Relaxed structures from a DFT study of these cases:
- tricarbonyl(1,3-cyclohexadiene)ruthenium adsorbed on a full inhibitor layer of acetylacetone (enol) (bound by Hacac → C5H7O2* + ½ H2; 3.4 per nm²) on bare TiN(100)
- the reaction Ru(chd)(CO)3 → Ru(chd)(CO)2* + CO* (Ru(chd)(CO)3 = tricarbonyl(1,3-cyclohexadiene)ruthenium) at a full inhibitor layer of acetylacetone (enol) (bound by Hacac → C5H7O2* + ½ H2; 3.4 per nm²) on bare TiN(100)
- the reaction Ru(chd)(CO)3 → C9H7O3Ru* + H* (by C-H scission, on the surface's metal atoms; Ru(chd)(CO)3 = tricarbonyl(1,3-cyclohexadiene)ruthenium) at a full inhibitor layer of acetylacetone (enol) (bound by Hacac → C5H7O2* + ½ H2; 3.4 per nm²) on bare TiN(100)
- the reaction [C5H7O2]* + Ru(chd)(CO)3 → [C5H7O2]Ru(chd)(CO)2* + CO (Ru(chd)(CO)3 = tricarbonyl(1,3-cyclohexadiene)ruthenium) at a full inhibitor layer of acetylacetone (enol) (bound by Hacac → C5H7O2* + ½ H2; 3.4 per nm²) on bare TiN(100)
- tricarbonyl(1,3-cyclohexadiene)ruthenium adsorbed on a full inhibitor layer of acetylacetone (enol) (bound by Hacac → C5H7O2* + ½ H2; 3.4 per nm²), less one molecule per cell, on bare TiN(100)
- the reaction Ru(chd)(CO)3 → C9H7O3Ru* + H* (by C-H scission, on the surface's metal atoms; Ru(chd)(CO)3 = tricarbonyl(1,3-cyclohexadiene)ruthenium) at a full inhibitor layer of acetylacetone (enol) (bound by Hacac → C5H7O2* + ½ H2; 3.4 per nm²), less one molecule per cell, on bare TiN(100)
- the reaction [C5H7O2]* + Ru(chd)(CO)3 → [C5H7O2]Ru(chd)(CO)2* + CO (Ru(chd)(CO)3 = tricarbonyl(1,3-cyclohexadiene)ruthenium) at a full inhibitor layer of acetylacetone (enol) (bound by Hacac → C5H7O2* + ½ H2; 3.4 per nm²), less one molecule per cell, on bare TiN(100)

They can include metastable forms and reference structures, such as a clean host or a free molecule. Learned potentials proposed many of the starting structures, and made any amorphous part.

A slab (C39H50N80O15RuTi80), relaxed in r2SCAN+rVV10 with the first 80 atoms held:
265
Lattice="13.3585 0 0 0 13.3585 0 0 0 30" pbc="T T F"
N 0 0 6
N 6.679 0 6
Ti 4.676 0.668 6
Ti 11.355 0.668 6
N 2.672 1.336 6
N 9.351 1.336 6
Ti 0.668 2.004 6
Ti 7.347 2.004 6
N 5.343 2.672 6
N 12.023 2.672 6
Ti 3.34 3.34 6
Ti 10.019 3.34 6
N 1.336 4.008 6
N 8.015 4.008 6
Ti 6.011 4.676 6
Ti 12.691 4.676 6
N 4.008 5.343 6
N 10.687 5.343 6
Ti 2.004 6.011 6
Ti 8.683 6.011 6
N 0 6.679 6
N 6.679 6.679 6
Ti 4.676 7.347 6
Ti 11.355 7.347 6
N 2.672 8.015 6
N 9.351 8.015 6
Ti 0.668 8.683 6
Ti 7.347 8.683 6
N 5.343 9.351 6
N 12.023 9.351 6
Ti 3.34 10.019 6
Ti 10.019 10.019 6
N 1.336 10.687 6
N 8.015 10.687 6
Ti 6.011 11.355 6
Ti 12.691 11.355 6
N 4.008 12.023 6
N 10.687 12.023 6
Ti 2.004 12.691 6
Ti 8.683 12.691 6
Ti 0 0 8.112
Ti 6.679 0 8.112
N 4.676 0.668 8.112
N 11.355 0.668 8.112
Ti 2.672 1.336 8.112
Ti 9.351 1.336 8.112
N 0.668 2.004 8.112
N 7.347 2.004 8.112
Ti 5.343 2.672 8.112
Ti 12.023 2.672 8.112
N 3.34 3.34 8.112
N 10.019 3.34 8.112
Ti 1.336 4.008 8.112
Ti 8.015 4.008 8.112
N 6.011 4.676 8.112
N 12.691 4.676 8.112
Ti 4.008 5.343 8.112
Ti 10.687 5.343 8.112
N 2.004 6.011 8.112
N 8.683 6.011 8.112
Ti 0 6.679 8.112
Ti 6.679 6.679 8.112
N 4.676 7.347 8.112
N 11.355 7.347 8.112
Ti 2.672 8.015 8.112
Ti 9.351 8.015 8.112
N 0.668 8.683 8.112
N 7.347 8.683 8.112
Ti 5.343 9.351 8.112
Ti 12.023 9.351 8.112
N 3.34 10.019 8.112
N 10.019 10.019 8.112
Ti 1.336 10.687 8.112
Ti 8.015 10.687 8.112
N 6.011 11.355 8.112
N 12.691 11.355 8.112
Ti 4.008 12.023 8.112
Ti 10.687 12.023 8.112
N 2.004 12.691 8.112
N 8.683 12.691 8.112
N -0.001 0.002 10.242
N 6.678 0.002 10.24
Ti 4.639 0.657 10.221
Ti 11.319 0.657 10.221
Ti 0.702 2.004 10.23
Ti 7.379 2.004 10.228
N 5.343 2.672 10.236
N 12.023 2.672 10.237
Ti 3.308 3.336 10.23
Ti 9.988 3.336 10.229
Ti 6.045 4.686 10.215
Ti 12.725 4.687 10.216
N 4.009 5.341 10.239
N 10.688 5.341 10.241
Ti 1.982 6.022 10.225
Ti 8.661 6.022 10.225
Ti 4.671 7.352 10.231
Ti 11.351 7.353 10.231
Ti 0.696 8.668 10.224
Ti 7.375 8.668 10.223
N 5.344 9.351 10.241
N 12.023 9.351 10.242
Ti 3.313 10.036 10.225
Ti 9.994 10.036 10.224
Ti 6.017 11.349 10.231
Ti 12.696 11.35 10.234
Ti 2.027 12.683 10.229
Ti 8.706 12.682 10.227
N 2.672 1.333 10.268
N 9.352 1.333 10.266
N 1.336 4.011 10.259
N 8.015 4.011 10.26
N 6.672 6.685 10.258
N 13.351 6.686 10.258
N 2.679 8.016 10.262
N 9.358 8.016 10.261
N 1.331 10.687 10.264
N 8.01 10.687 10.261
N 4.015 12.017 10.261
N 10.695 12.017 10.261
Ti 5.339 2.673 12.206
Ti 12.018 2.674 12.205
Ti 4.006 5.352 12.218
Ti 10.684 5.352 12.22
Ti 5.344 9.349 12.221
Ti 12.024 9.35 12.222
Ti 6.679 13.35 12.216
Ti 0 13.351 12.219
N 4.701 0.674 12.324
N 11.38 0.675 12.326
N 0.653 1.998 12.344
N 7.33 1.997 12.341
N 5.985 4.671 12.307
N 12.665 4.671 12.307
N 2.018 6.009 12.303
N 8.698 6.007 12.304
N 4.672 7.345 12.327
N 11.351 7.345 12.327
N 0.656 8.687 12.295
N 7.335 8.685 12.292
N 3.354 10.011 12.299
N 10.033 10.011 12.298
N 6.015 11.353 12.322
N 12.694 11.354 12.327
N 1.992 12.696 12.31
N 8.669 12.694 12.304
Ti 2.677 1.332 12.427
Ti 9.35 1.331 12.42
N 3.358 3.353 12.358
N 10.035 3.352 12.359
Ti 1.344 4.002 12.39
Ti 8.021 4.002 12.391
Ti 0.006 6.672 12.398
Ti 6.688 6.672 12.395
Ti 2.678 8.019 12.425
Ti 9.358 8.019 12.424
Ti 1.338 10.682 12.429
Ti 8.015 10.68 12.424
Ti 4.007 12.025 12.411
Ti 10.683 12.026 12.41
O 9.482 1.235 14.401
O 2.826 1.262 14.417
O 1.089 4.178 14.372
O 7.759 4.164 14.375
O 6.588 6.762 14.393
O 13.264 6.762 14.391
O 2.615 8.039 14.376
O 9.292 8.037 14.373
O 1.34 10.646 14.379
O 8.013 10.644 14.371
O 4.061 11.996 14.373
O 10.722 11.995 14.379
H 5.639 2.158 14.924
H 12.369 2.154 14.9
C 0.154 3.939 15.199
C 6.814 3.935 15.195
H 0.707 1.87 15.254
H 7.341 1.853 15.258
C 10.069 1.293 15.529
C 6.501 2.498 15.514
C 13.216 2.499 15.509
C 6.097 6.308 15.471
C 12.778 6.308 15.472
C 3.345 1.264 15.578
H 10.331 3.407 15.577
C 2.275 8.086 15.598
C 8.952 8.086 15.595
C 1.409 10.451 15.631
C 8.091 10.453 15.623
C 4.24 12.269 15.596
C 10.932 12.294 15.591
H 3.351 3.395 15.725
C 6.067 4.944 15.816
C 12.762 4.947 15.822
H 3.2 6.186 15.935
H 9.866 6.181 15.942
H 4.845 7.976 15.924
H 11.521 7.973 15.911
H 5.45 10.545 15.961
H 12.112 10.556 15.992
H 0.357 12.272 16.036
H 7.045 12.277 16.039
C 10.734 0.219 16.134
C 3.993 0.169 16.168
C 9.987 2.613 16.246
C 1.771 9.234 16.229
C 8.452 9.238 16.224
C 3.203 2.533 16.378
H 1.521 6.26 16.427
H 8.192 6.271 16.443
C 2.454 6.828 16.403
C 9.128 6.834 16.407
C 5.571 7.333 16.428
C 12.245 7.335 16.424
H 12.911 2.354 16.546
H 8.95 2.857 16.484
C 4.682 11.131 16.47
C 11.35 11.163 16.485
C 1.109 11.637 16.506
C 7.809 11.645 16.494
H 6.213 2.379 16.559
H 3.832 10.461 16.626
H 10.487 10.509 16.64
H 2.011 12.245 16.612
H 8.715 12.251 16.571
H 5.453 4.663 16.662
H 12.163 4.666 16.68
H 6.405 7.979 16.714
H 13.076 7.985 16.712
H 2.19 2.615 16.779
H 11.083 0.372 17.149
H 4.25 0.28 17.214
H 3.9 2.57 17.214
H 10.575 2.627 17.164
H 5.129 6.89 17.318
H 11.799 6.896 17.312
H 1.673 9.184 17.307
H 8.357 9.191 17.303
H 2.737 7.042 17.434
H 9.415 7.054 17.434
H 5.049 11.466 17.44
H 0.78 11.34 17.502
H 7.507 11.359 17.502
H 11.712 11.506 17.452
H 8.617 0.974 17.816
H 6.115 0.697 18.049
C 8.157 0.841 18.787
C 6.759 0.685 18.92
O 9.343 4.648 18.86
C 8.573 3.875 19.215
O 4.877 4.21 19.2
C 5.816 3.595 19.44
H 9.923 1.218 19.945
Ru 7.358 2.562 19.899
C 8.876 0.938 20.021
C 6.276 0.651 20.268
H 5.199 0.697 20.396
H 9.013 12.38 20.959
H 6.733 12.131 21.182
C 8.538 13.35 21.153
C 7.017 13.184 21.299
C 7.472 3.028 21.743
H 8.975 0.366 22.08
H 6.691 0.12 22.298
O 7.55 3.227 22.868

A slab (C39H50N80O15RuTi80), relaxed in r2SCAN+rVV10 with the first 80 atoms held:
265
Lattice="13.3585 0 0 0 13.3585 0 0 0 30" pbc="T T F"
N 0 0 6
N 6.679 0 6
Ti 4.676 0.668 6
Ti 11.355 0.668 6
N 2.672 1.336 6
N 9.351 1.336 6
Ti 0.668 2.004 6
Ti 7.347 2.004 6
N 5.343 2.672 6
N 12.023 2.672 6
Ti 3.34 3.34 6
Ti 10.019 3.34 6
N 1.336 4.008 6
N 8.015 4.008 6
Ti 6.011 4.676 6
Ti 12.691 4.676 6
N 4.008 5.343 6
N 10.687 5.343 6
Ti 2.004 6.011 6
Ti 8.683 6.011 6
N 0 6.679 6
N 6.679 6.679 6
Ti 4.676 7.347 6
Ti 11.355 7.347 6
N 2.672 8.015 6
N 9.351 8.015 6
Ti 0.668 8.683 6
Ti 7.347 8.683 6
N 5.343 9.351 6
N 12.023 9.351 6
Ti 3.34 10.019 6
Ti 10.019 10.019 6
N 1.336 10.687 6
N 8.015 10.687 6
Ti 6.011 11.355 6
Ti 12.691 11.355 6
N 4.008 12.023 6
N 10.687 12.023 6
Ti 2.004 12.691 6
Ti 8.683 12.691 6
Ti 0 0 8.112
Ti 6.679 0 8.112
N 4.676 0.668 8.112
N 11.355 0.668 8.112
Ti 2.672 1.336 8.112
Ti 9.351 1.336 8.112
N 0.668 2.004 8.112
N 7.347 2.004 8.112
Ti 5.343 2.672 8.112
Ti 12.023 2.672 8.112
N 3.34 3.34 8.112
N 10.019 3.34 8.112
Ti 1.336 4.008 8.112
Ti 8.015 4.008 8.112
N 6.011 4.676 8.112
N 12.691 4.676 8.112
Ti 4.008 5.343 8.112
Ti 10.687 5.343 8.112
N 2.004 6.011 8.112
N 8.683 6.011 8.112
Ti 0 6.679 8.112
Ti 6.679 6.679 8.112
N 4.676 7.347 8.112
N 11.355 7.347 8.112
Ti 2.672 8.015 8.112
Ti 9.351 8.015 8.112
N 0.668 8.683 8.112
N 7.347 8.683 8.112
Ti 5.343 9.351 8.112
Ti 12.023 9.351 8.112
N 3.34 10.019 8.112
N 10.019 10.019 8.112
Ti 1.336 10.687 8.112
Ti 8.015 10.687 8.112
N 6.011 11.355 8.112
N 12.691 11.355 8.112
Ti 4.008 12.023 8.112
Ti 10.687 12.023 8.112
N 2.004 12.691 8.112
N 8.683 12.691 8.112
N -0.001 0.002 10.242
N 6.678 0.002 10.241
Ti 4.639 0.657 10.221
Ti 11.319 0.657 10.221
Ti 0.701 2.004 10.23
Ti 7.379 2.004 10.228
N 5.343 2.671 10.236
N 12.022 2.671 10.236
Ti 3.308 3.336 10.23
Ti 9.988 3.336 10.229
Ti 6.045 4.686 10.215
Ti 12.724 4.686 10.216
N 4.008 5.341 10.24
N 10.688 5.341 10.239
Ti 1.982 6.022 10.225
Ti 8.661 6.022 10.224
Ti 4.671 7.352 10.231
Ti 11.351 7.352 10.231
Ti 0.696 8.669 10.224
Ti 7.375 8.668 10.223
N 5.344 9.351 10.241
N 12.024 9.351 10.242
Ti 3.314 10.037 10.225
Ti 9.994 10.036 10.225
Ti 6.017 11.349 10.231
Ti 12.696 11.35 10.234
Ti 2.027 12.683 10.23
Ti 8.706 12.682 10.227
N 2.672 1.333 10.268
N 9.352 1.333 10.267
N 1.335 4.011 10.259
N 8.014 4.011 10.259
N 6.672 6.686 10.257
N 13.351 6.686 10.259
N 2.678 8.016 10.262
N 9.358 8.015 10.261
N 1.331 10.687 10.264
N 8.01 10.687 10.262
N 4.015 12.017 10.261
N 10.695 12.017 10.261
Ti 5.339 2.673 12.206
Ti 12.018 2.673 12.206
Ti 4.005 5.351 12.219
Ti 10.684 5.351 12.217
Ti 5.344 9.349 12.221
Ti 12.024 9.35 12.222
Ti 6.679 13.349 12.216
Ti 0 13.35 12.219
N 4.701 0.674 12.325
N 11.379 0.675 12.326
N 0.653 1.998 12.343
N 7.331 1.997 12.34
N 5.985 4.672 12.305
N 12.663 4.671 12.307
N 2.018 6.008 12.303
N 8.697 6.007 12.303
N 4.672 7.345 12.326
N 11.351 7.345 12.326
N 0.655 8.686 12.295
N 7.335 8.686 12.291
N 3.354 10.011 12.3
N 10.033 10.011 12.299
N 6.016 11.353 12.323
N 12.694 11.354 12.328
N 1.991 12.695 12.31
N 8.668 12.694 12.305
Ti 2.677 1.332 12.427
Ti 9.349 1.332 12.421
N 3.357 3.353 12.358
N 10.035 3.352 12.36
Ti 1.343 4.002 12.39
Ti 8.021 4.003 12.39
Ti 0.006 6.672 12.399
Ti 6.687 6.673 12.394
Ti 2.678 8.018 12.425
Ti 9.358 8.018 12.423
Ti 1.338 10.681 12.43
Ti 8.016 10.679 12.425
Ti 4.008 12.026 12.412
Ti 10.683 12.027 12.41
O 9.477 1.24 14.404
O 2.821 1.263 14.416
O 1.083 4.176 14.373
O 7.751 4.17 14.373
O 6.586 6.775 14.391
O 13.26 6.758 14.395
O 2.615 8.037 14.374
O 9.294 8.03 14.372
O 1.341 10.644 14.381
O 8.017 10.636 14.373
O 4.061 12 14.375
O 10.72 12.001 14.378
H 5.612 2.173 14.873
H 12.34 2.167 14.873
H 0.674 1.86 15.231
H 7.305 1.857 15.245
C 0.144 3.937 15.197
C 6.792 3.942 15.177
C 10.053 1.291 15.539
C 6.464 2.507 15.483
C 13.189 2.497 15.489
C 6.087 6.317 15.463
C 12.777 6.306 15.477
C 3.326 1.262 15.583
H 10.275 3.41 15.602
C 2.274 8.08 15.596
C 8.952 8.074 15.593
C 1.406 10.445 15.633
C 8.092 10.441 15.625
C 4.233 12.271 15.599
C 10.925 12.294 15.591
H 3.304 3.391 15.741
C 12.761 4.945 15.829
C 6.044 4.952 15.796
H 3.214 6.189 15.937
H 9.878 6.176 15.941
H 4.844 7.988 15.926
H 11.524 7.975 15.915
H 5.443 10.547 15.966
H 12.108 10.557 15.985
H 0.356 12.267 16.04
H 7.044 12.264 16.038
C 10.719 0.215 16.141
C 3.976 0.168 16.174
C 1.768 9.227 16.228
C 8.452 9.225 16.224
C 9.955 2.603 16.268
C 3.166 2.524 16.389
H 1.527 6.242 16.398
H 8.194 6.245 16.408
C 2.454 6.82 16.397
C 9.125 6.817 16.398
C 5.566 7.339 16.427
C 12.244 7.333 16.428
H 12.877 2.343 16.522
H 6.149 2.386 16.52
H 8.916 2.824 16.521
C 4.674 11.133 16.473
C 11.345 11.159 16.48
C 1.103 11.627 16.512
C 7.804 11.63 16.498
H 5.42 4.668 16.634
H 3.823 10.463 16.628
H 10.483 10.502 16.631
H 2.006 12.231 16.629
H 8.709 12.236 16.587
H 12.158 4.663 16.684
H 6.404 7.979 16.717
H 13.076 7.979 16.721
H 2.15 2.59 16.788
H 4.224 0.276 17.223
H 11.062 0.364 17.158
H 3.859 2.565 17.228
H 10.551 2.621 17.18
H 5.123 6.893 17.314
H 11.793 6.894 17.315
H 1.668 9.174 17.306
H 8.356 9.177 17.303
H 2.716 7.029 17.434
H 9.391 7.029 17.434
H 5.038 11.467 17.444
H 0.765 11.324 17.503
H 7.491 11.34 17.501
H 11.705 11.497 17.45
H 6.162 0.695 17.941
H 8.679 0.936 17.907
C 8.143 0.801 18.837
C 6.736 0.668 18.859
O 9.321 4.603 18.942
O 4.866 4.229 19.128
C 8.542 3.832 19.278
C 5.784 3.591 19.39
Ru 7.286 2.527 19.901
C 8.766 0.874 20.124
H 9.819 1.137 20.134
C 6.15 0.631 20.166
H 5.066 0.693 20.209
H 6.506 12.091 21.085
H 8.799 12.309 21.056
C 6.794 13.138 21.24
C 8.323 13.284 21.218
C 7.306 2.972 21.753
H 6.393 0.065 22.214
H 8.69 0.288 22.18
O 7.327 3.161 22.882

A slab (C34H43N80O13RuTi80), relaxed in r2SCAN+rVV10 with the first 80 atoms held:
251
Lattice="13.3585 0 0 0 13.3585 0 0 0 30" pbc="T T F"
N 0 0 6
N 6.679 0 6
Ti 4.676 0.668 6
Ti 11.355 0.668 6
N 2.672 1.336 6
N 9.351 1.336 6
Ti 0.668 2.004 6
Ti 7.347 2.004 6
N 5.343 2.672 6
N 12.023 2.672 6
Ti 3.34 3.34 6
Ti 10.019 3.34 6
N 1.336 4.008 6
N 8.015 4.008 6
Ti 6.011 4.676 6
Ti 12.691 4.676 6
N 4.008 5.343 6
N 10.687 5.343 6
Ti 2.004 6.011 6
Ti 8.683 6.011 6
N 0 6.679 6
N 6.679 6.679 6
Ti 4.676 7.347 6
Ti 11.355 7.347 6
N 2.672 8.015 6
N 9.351 8.015 6
Ti 0.668 8.683 6
Ti 7.347 8.683 6
N 5.343 9.351 6
N 12.023 9.351 6
Ti 3.34 10.019 6
Ti 10.019 10.019 6
N 1.336 10.687 6
N 8.015 10.687 6
Ti 6.011 11.355 6
Ti 12.691 11.355 6
N 4.008 12.023 6
N 10.687 12.023 6
Ti 2.004 12.691 6
Ti 8.683 12.691 6
Ti 0 0 8.112
Ti 6.679 0 8.112
N 4.676 0.668 8.112
N 11.355 0.668 8.112
Ti 2.672 1.336 8.112
Ti 9.351 1.336 8.112
N 0.668 2.004 8.112
N 7.347 2.004 8.112
Ti 5.343 2.672 8.112
Ti 12.023 2.672 8.112
N 3.34 3.34 8.112
N 10.019 3.34 8.112
Ti 1.336 4.008 8.112
Ti 8.015 4.008 8.112
N 6.011 4.676 8.112
N 12.691 4.676 8.112
Ti 4.008 5.343 8.112
Ti 10.687 5.343 8.112
N 2.004 6.011 8.112
N 8.683 6.011 8.112
Ti 0 6.679 8.112
Ti 6.679 6.679 8.112
N 4.676 7.347 8.112
N 11.355 7.347 8.112
Ti 2.672 8.015 8.112
Ti 9.351 8.015 8.112
N 0.668 8.683 8.112
N 7.347 8.683 8.112
Ti 5.343 9.351 8.112
Ti 12.023 9.351 8.112
N 3.34 10.019 8.112
N 10.019 10.019 8.112
Ti 1.336 10.687 8.112
Ti 8.015 10.687 8.112
N 6.011 11.355 8.112
N 12.691 11.355 8.112
Ti 4.008 12.023 8.112
Ti 10.687 12.023 8.112
N 2.004 12.691 8.112
N 8.683 12.691 8.112
N 6.675 0.007 10.235
Ti 11.32 0.648 10.235
Ti 4.639 0.658 10.221
Ti 0.698 2.001 10.221
Ti 7.374 2.015 10.221
N 5.341 2.674 10.235
N 12.019 2.668 10.238
Ti 3.31 3.331 10.228
Ti 9.989 3.333 10.23
Ti 6.046 4.693 10.217
Ti 12.719 4.682 10.216
N 4.006 5.34 10.237
N 10.69 5.344 10.245
Ti 1.97 6.02 10.223
Ti 8.658 6.003 10.211
Ti 4.676 7.348 10.222
Ti 11.389 7.355 10.243
N 9.363 8.018 10.234
Ti 0.68 8.679 10.246
Ti 7.349 8.666 10.205
N 5.336 9.352 10.232
N 12.029 9.351 10.249
Ti 3.312 10.033 10.232
Ti 10.031 10.053 10.235
N 8.012 10.69 10.227
Ti 5.996 11.357 10.219
Ti 2.023 12.678 10.24
Ti 8.702 12.7 10.218
N 13.357 13.354 10.247
N 2.671 1.329 10.268
N 9.351 1.339 10.266
N 1.334 4.007 10.254
N 8.014 4.009 10.253
N 6.675 6.684 10.254
N 13.357 6.684 10.268
N 2.675 8.013 10.255
N 1.334 10.684 10.285
Ti 12.704 11.333 10.254
N 4.009 12.018 10.263
N 10.698 12.023 10.265
Ti 5.338 2.673 12.205
Ti 12.008 2.668 12.209
Ti 4.01 5.35 12.213
Ti 10.683 5.35 12.227
Ti 9.355 8.02 12.205
Ti 5.345 9.346 12.212
Ti 8.004 10.692 12.239
Ti 0.001 13.343 12.222
Ti 6.675 13.356 12.207
N 4.699 0.679 12.329
N 0.652 1.987 12.318
N 7.323 2.003 12.325
N 5.981 4.681 12.311
N 12.664 4.667 12.312
N 2.018 5.989 12.291
N 8.705 6.03 12.311
N 4.688 7.341 12.313
N 0.668 8.679 12.318
N 7.356 8.696 12.305
Ti 12.032 9.358 12.288
N 3.365 10.005 12.317
N 6.026 11.351 12.322
N 1.994 12.686 12.333
N 8.656 12.691 12.311
N 11.371 0.682 12.352
Ti 2.675 1.326 12.419
Ti 9.33 1.34 12.415
N 3.357 3.349 12.357
N 10.034 3.358 12.359
Ti 1.348 3.994 12.38
Ti 8.017 4.02 12.381
Ti -0.001 6.659 12.416
Ti 6.694 6.691 12.401
N 11.334 7.345 12.372
Ti 2.68 8.002 12.39
N 10.007 10.007 12.357
N 12.698 11.36 12.366
Ti 4.016 12.029 12.406
Ti 10.667 12.03 12.401
Ti 1.373 10.665 12.476
O 1.111 4.048 14.337
O 7.736 4.232 14.34
O 2.711 7.87 14.311
O 2.763 1.275 14.426
O 9.262 1.385 14.431
O 6.716 6.894 14.415
O 4.151 12.066 14.401
O 10.589 12.174 14.409
O 13.351 6.702 14.467
O 1.539 10.551 14.482
O 11.881 9.365 14.638
O 7.874 10.576 14.551
H 12.272 2.122 14.786
H 5.468 2.506 14.862
H 0.588 1.714 15.167
H 7.106 1.948 15.195
C 0.171 3.82 15.171
C 6.849 4.078 15.23
H 13.008 11.845 15.152
C 8.479 9.913 15.276
C 13.132 2.393 15.417
C 3.355 1.357 15.548
C 6.359 2.686 15.481
C 11.074 9.294 15.458
C 4.541 12.498 15.523
C 11.079 12.677 15.463
C 9.77 1.434 15.592
O 9.551 6.137 15.593
C 13.077 6.215 15.598
C 6.337 6.489 15.561
C 2.613 7.934 15.569
H 3.208 3.481 15.712
H 9.767 3.561 15.723
C 1.922 10.349 15.678
C 12.906 4.839 15.873
C 9.434 7.226 15.919
C 6.295 5.146 15.955
H 2.038 5.942 16.046
H 3.76 6.181 15.971
H 5.098 8.164 16.042
H 5.359 10.571 15.975
C 12.352 12.096 15.988
C 4.2 0.379 16.08
C 10.565 0.428 16.145
H 1.752 12.447 16.126
C 2.341 9.129 16.237
H 6.482 11.923 16.204
C 2.832 6.646 16.308
C 5.445 11.597 16.33
H 12.793 2.245 16.443
C 3.103 2.604 16.355
C 9.601 2.706 16.379
H 6.031 2.54 16.51
C 5.89 7.569 16.505
H 13.302 8.142 16.506
H 12.173 11.164 16.529
Ru 9.539 9.042 16.564
H 2.072 2.612 16.718
H 6.734 8.242 16.675
C 1.872 11.503 16.651
H 12.848 12.792 16.66
H 8.579 2.796 16.755
H 12.347 4.579 16.765
C 12.926 7.155 16.761
H 5.75 4.907 16.861
H 11.876 7.234 17.039
H 4.613 0.585 17.06
H 11.029 0.656 17.096
H 3.77 2.681 17.213
H 10.28 2.744 17.229
H 2.786 11.537 17.244
H 2.45 9.12 17.316
H 2.857 6.778 17.39
H 1.046 11.368 17.353
H 5.211 11.643 17.396
H 5.538 7.18 17.46
H 9.13 11.756 17.489
H 0.106 6.773 17.63
C 9.43 10.808 17.927
H 7.327 10.089 18.102
C 8.382 9.877 18.237
H 11.37 11.543 18.482
C 10.253 8.407 18.586
C 8.832 8.592 18.61
H 10.593 7.384 18.719
H 12.159 9.362 18.653
H 8.137 7.774 18.762
C 10.608 10.871 18.877
C 11.181 9.471 19.13
H 10.268 11.319 19.819
H 11.343 9.307 20.203
